Relaxed surfaces of Zr3Rh7Si4 (C2/m)

Miller indices refer to the conventional cell with roughly a = 14.8 Å, b = 3.9 Å, c = 9.0 Å, beta = 124.2°. A slab's termination, or an adsorbate's site, needn't be the most stable one. Unless it was free, the lattice is the bulk crystal's, which may come from another functional.

A (112) slab (28 Rh, 16 Si and 12 Zr atoms), relaxed in r2SCAN:
56
Lattice="7.5903 0 0 2.8557 11.5147 0 0 0 23.3355" pbc="T T F"
Si 1.393 4.106 7.622
Si 5.177 5.341 7.584
Rh 2 1.816 7.7
Rh 7.413 5.873 7.864
Rh 5.342 7.605 8.067
Rh 8.071 8.584 8.062
Rh 3.084 9.435 8.078
Zr 2.646 6.663 8.194
Zr 5.929 10.381 8.203
Rh 8.611 11.303 8.233
Si 0.461 0.28 8.412
Zr 6.584 2.961 8.356
Si 4.205 1.56 8.51
Rh 3.583 4.004 8.522
Si 7.966 7.075 9.879
Si 4.096 8.326 9.908
Rh 8.626 4.707 9.962
Zr 9.132 9.645 10.345
Zr 2.013 1.914 10.388
Rh 6.36 8.811 10.395
Rh 4.333 10.661 10.375
Rh 4.161 0.028 10.462
Rh 6.875 0.932 10.467
Zr 5.596 5.794 10.516
Rh 4.824 2.741 10.613
Si 3.186 4.485 10.931
Si 7.143 3.248 11.043
Rh 2.529 6.94 10.96
Si 3.045 11.155 12.292
Rh 7.659 7.463 12.375
Si 7.002 9.918 12.404
Rh 2.508 0.147 12.723
Zr 4.591 8.609 12.82
Zr 5.319 0.974 12.947
Rh 8.048 1.957 12.869
Rh 3.171 2.861 12.873
Rh 3.828 5.592 12.941
Rh 5.855 3.742 12.96
Zr 8.646 4.758 12.991
Si 6.092 6.077 13.427
Rh 9.151 9.696 13.374
Si 2.221 7.328 13.456
Si 3.127 1.329 14.826
Rh 6.604 10.399 14.813
Si 6.871 2.608 14.924
Zr 3.604 11.442 14.98
Rh 1.577 3.1 15.102
Zr 4.258 4.022 15.132
Zr 7.542 7.74 15.141
Rh 7.104 4.968 15.257
Rh 2.117 5.819 15.274
Rh 4.845 6.798 15.269
Rh 2.775 8.53 15.472
Rh 5.332 1.072 15.635
Si 8.794 10.297 15.713
Si 5.011 9.062 15.752

A (112) slab with H2O added as an adsorbate (2 H, 1 O, 28 Rh, 16 Si and 12 Zr atoms), relaxed in r2SCAN with the first 28 atoms held:
59
Lattice="7.5903 0 0 2.8557 11.5147 0 0 0 23.3355" pbc="T T F"
Si 5.177 5.341 6.334
Si 1.393 4.106 6.372
Rh 2 1.816 6.45
Rh 7.413 5.873 6.614
Rh 5.342 7.605 6.817
Rh 8.071 8.584 6.812
Rh 3.084 9.435 6.828
Zr 2.646 6.663 6.944
Zr 5.929 10.381 6.953
Rh 8.611 11.303 6.983
Zr 6.584 2.961 7.106
Si 0.461 0.28 7.162
Si 4.205 1.56 7.26
Rh 3.583 4.004 7.272
Si 7.966 7.075 8.629
Rh 8.626 4.707 8.712
Si 4.096 8.326 8.658
Zr 2.013 1.914 9.138
Rh 6.36 8.811 9.145
Zr 9.132 9.645 9.095
Rh 4.333 10.661 9.125
Rh 4.161 0.028 9.212
Rh 6.875 0.932 9.217
Zr 5.596 5.794 9.266
Rh 4.824 2.741 9.363
Si 3.186 4.485 9.681
Rh 2.529 6.94 9.71
Si 7.143 3.248 9.793
Rh 7.658 7.466 11.124
Si 7 9.92 11.15
Si 3.061 11.159 11.065
Rh 2.513 0.157 11.466
Rh 8.044 1.956 11.629
Rh 3.166 2.871 11.612
Zr 4.585 8.621 11.568
Zr 5.324 0.976 11.69
Rh 5.855 3.753 11.706
Zr 8.639 4.772 11.734
Rh 3.825 5.597 11.688
Rh 9.152 9.705 12.118
Si 6.086 6.087 12.176
Si 2.22 7.335 12.199
Si 3.11 1.336 13.535
Rh 6.601 10.39 13.552
Si 6.851 2.62 13.661
Rh 1.57 3.133 13.837
Zr 4.247 4.02 13.881
Zr 7.546 7.736 13.893
Zr 3.613 11.458 13.858
Rh 7.101 4.974 14.01
Rh 2.114 5.828 14.022
Rh 4.843 6.792 14.022
Rh 2.777 8.529 14.211
Rh 5.301 1.084 14.379
Si 8.784 10.301 14.449
Si 5.018 9.048 14.5
O 0.926 0.616 16.081
H 1.334 1.498 16.056
H 7.606 0.755 16.383

A (112) slab with NH3 added as an adsorbate (3 H, 1 N, 28 Rh, 16 Si and 12 Zr atoms), relaxed in r2SCAN with the first 28 atoms held:
60
Lattice="7.5903 0 0 2.8557 11.5147 0 0 0 23.3355" pbc="T T F"
Si 5.177 5.341 6.334
Si 1.393 4.106 6.372
Rh 2 1.816 6.45
Rh 7.413 5.873 6.614
Rh 5.342 7.605 6.817
Rh 8.071 8.584 6.812
Rh 3.084 9.435 6.828
Zr 2.646 6.663 6.944
Zr 5.929 10.381 6.953
Rh 8.611 11.303 6.983
Zr 6.584 2.961 7.106
Si 0.461 0.28 7.162
Si 4.205 1.56 7.26
Rh 3.583 4.004 7.272
Si 7.966 7.075 8.629
Rh 8.626 4.707 8.712
Si 4.096 8.326 8.658
Zr 2.013 1.914 9.138
Rh 6.36 8.811 9.145
Zr 9.132 9.645 9.095
Rh 4.333 10.661 9.125
Rh 4.161 0.028 9.212
Rh 6.875 0.932 9.217
Zr 5.596 5.794 9.266
Rh 4.824 2.741 9.363
Si 3.186 4.485 9.681
Rh 2.529 6.94 9.71
Si 7.143 3.248 9.793
Rh 7.657 7.466 11.125
Si 3.062 11.159 11.066
Si 6.999 9.92 11.15
Rh 2.514 0.157 11.466
Rh 8.044 1.956 11.63
Rh 3.168 2.873 11.611
Zr 4.584 8.624 11.568
Zr 5.324 0.976 11.692
Rh 5.856 3.753 11.707
Zr 8.641 4.771 11.737
Rh 3.825 5.598 11.688
Rh 9.151 9.707 12.119
Si 6.086 6.087 12.177
Si 2.22 7.336 12.199
Si 3.112 1.34 13.531
Rh 6.597 10.392 13.556
Si 6.856 2.617 13.665
Rh 1.572 3.137 13.835
Zr 4.252 4.022 13.879
Zr 7.544 7.736 13.893
Zr 3.61 11.468 13.87
Rh 7.1 4.975 14.011
Rh 2.114 5.831 14.024
Rh 4.84 6.791 14.022
Rh 2.772 8.531 14.214
Rh 5.3 1.084 14.376
Si 8.78 10.302 14.448
Si 5.013 9.047 14.499
N 1.04 0.484 16.171
H 0.73 1.436 16.342
H 2.021 0.427 16.427
H 3.369 11.378 16.775
